Relaxed structures from a DFT study of the aqueous oxidation of the Ge-H bond of Ge(SiH3)(OH)2-H (a cluster model of SiGe) by H2O2; 3 further explicit waters, one-step oxidation

They can include metastable forms and fragments. Learned potentials proposed many of the starting structures.

The reactants' complex (1 Ge, 14 H, 7 O and 1 Si atoms, singlet), relaxed in B3LYP-D4 in a continuum of water:
23
pbc="F F F"
O -0.639 -1.155 -0.963
Ge 1.154 -0.862 -1.09
O 1.437 0.575 0.004
Si 1.552 -0.276 -3.376
H 1.918 -2.003 -0.403
O -1.868 1.257 -1.065
O -0.904 2.122 -0.429
O 0.453 0.019 2.476
O -1.186 -1.996 1.58
O -1.509 1.915 2.171
H -0.874 -1.529 -0.073
H -0.569 -1.367 2.025
H 1.239 -1.439 -4.243
H 0.671 0.868 -3.714
H 2.975 0.109 -3.535
H -1.434 0.358 -1.026
H -1.183 2.092 0.533
H 0.946 0.217 1.637
H 1.111 -0.002 3.187
H -0.838 -2.878 1.78
H 0.756 1.257 -0.199
H -2.369 1.491 2.314
H -0.84 1.228 2.41

The products' complex (1 Ge, 14 H, 7 O and 1 Si atoms, singlet), relaxed in B3LYP-D4 in a continuum of water:
23
pbc="F F F"
O 1.912 0.122 -0.395
Ge 0.725 1.461 -0.513
O -0.406 1.187 -1.869
Si 1.838 3.569 -0.689
H 0.095 1.446 1.778
O -0.38 1.338 0.938
O -2.188 -0.676 1.06
O -0.596 -2.773 1.818
O -1.564 -1.277 -1.599
O 0.758 -2.371 -0.501
H 1.502 -0.779 -0.424
H -0.85 0.298 -1.817
H 2.658 3.754 0.531
H 0.8 4.621 -0.787
H 2.691 3.552 -1.899
H -1.582 0.109 1.065
H -3.008 -0.39 1.49
H -0.111 -2.54 2.624
H -1.223 -2.024 1.667
H -0.749 -1.777 -1.368
H -1.979 -1.118 -0.724
H 1.298 -3.131 -0.764
H 0.359 -2.603 0.378
